Relaxed point defects in ScNi3As2 (C2/m)

Each is one defect in a periodic cell, named by the atoms that it adds and removes. Nearby atoms may have rearranged, and its site needn't be the most stable one. Unless it was free, the lattice is the bulk crystal's, which may come from another functional.

One interstitial O atom (As24Ni36OSc12), relaxed in LDA with the lattice free:
73
Lattice="-7.5612 5.5183 0.0513 -2.652 3.6812 8.6609 2.655 11.0384 -8.658" pbc="T T T"
Ni -0.14 12.873 -8.401
Ni -3.574 14.716 -6.883
As 1.432 9.195 -6.767
Sc -0.476 11.063 -6.052
Ni -5.128 12.876 -5.735
Ni -5.135 16.539 -5.722
Ni -2.653 12.862 -5.267
As -3.996 11.047 -4.632
As -3.974 14.699 -4.64
Ni -6.214 11.049 -4.282
Ni -6.196 14.654 -4.295
As -0.855 9.204 -3.991
As -0.871 12.877 -3.937
Ni -2.176 7.372 -3.368
Ni -2.176 11.011 -3.357
Ni -2.149 14.735 -3.361
Ni 0.393 11.049 -3.046
Ni 0.278 7.365 -2.907
Sc -4.443 9.195 -2.579
Sc -4.413 12.879 -2.571
Sc -4.301 16.495 -2.576
As -6.055 18.398 -2.032
As -6.395 11.037 -1.787
Ni -1.572 12.859 -1.759
As -6.405 14.748 -1.793
Ni -1.233 5.541 -1.713
Ni -1.258 9.221 -1.712
As -2.513 3.675 -1.146
As -2.617 7.378 -1.137
As -2.725 11.002 -1.132
As -2.707 14.726 -1.128
O 0.085 12.869 -0.775
Ni -4.726 7.376 -0.233
Ni -4.786 11.031 -0.207
Ni -4.791 14.709 -0.222
Sc -0.003 7.371 -0.013
Sc -7.489 9.189 0.04
Sc -0.109 11.038 -0.001
Sc -0.098 14.708 -0.012
Ni -2.799 5.531 0.25
Ni -2.793 9.193 0.287
Ni -2.885 12.867 0.336
As -4.925 5.502 1.134
As -4.926 16.573 1.147
As -4.907 9.188 1.196
As -4.966 12.885 1.199
Ni -6.279 7.334 1.737
Ni -6.313 14.74 1.746
As -1.141 1.85 1.799
As -1.148 5.526 1.807
Ni -6.297 11.033 1.756
As -1.172 9.193 1.858
Sc -3.109 3.669 2.595
Sc -3.125 7.346 2.596
Sc -3.143 11.03 2.616
Ni -7.797 12.891 2.948
Ni -7.806 9.21 2.958
Ni -5.316 5.512 3.385
Ni -5.341 9.197 3.416
Ni -5.336 12.894 3.425
As -6.65 7.351 4.019
As -6.643 11.052 4.018
Ni -1.341 1.828 4.189
Ni -8.858 11.102 4.335
As -3.504 5.514 4.658
As -3.523 9.199 4.676
Ni -4.82 7.35 5.274
Ni -2.233 3.673 5.608
Ni -2.361 7.35 5.739
Sc -6.933 9.268 6.1
Ni -3.885 5.481 6.935
As -9.029 11.007 6.869
Ni -7.239 7.357 8.408
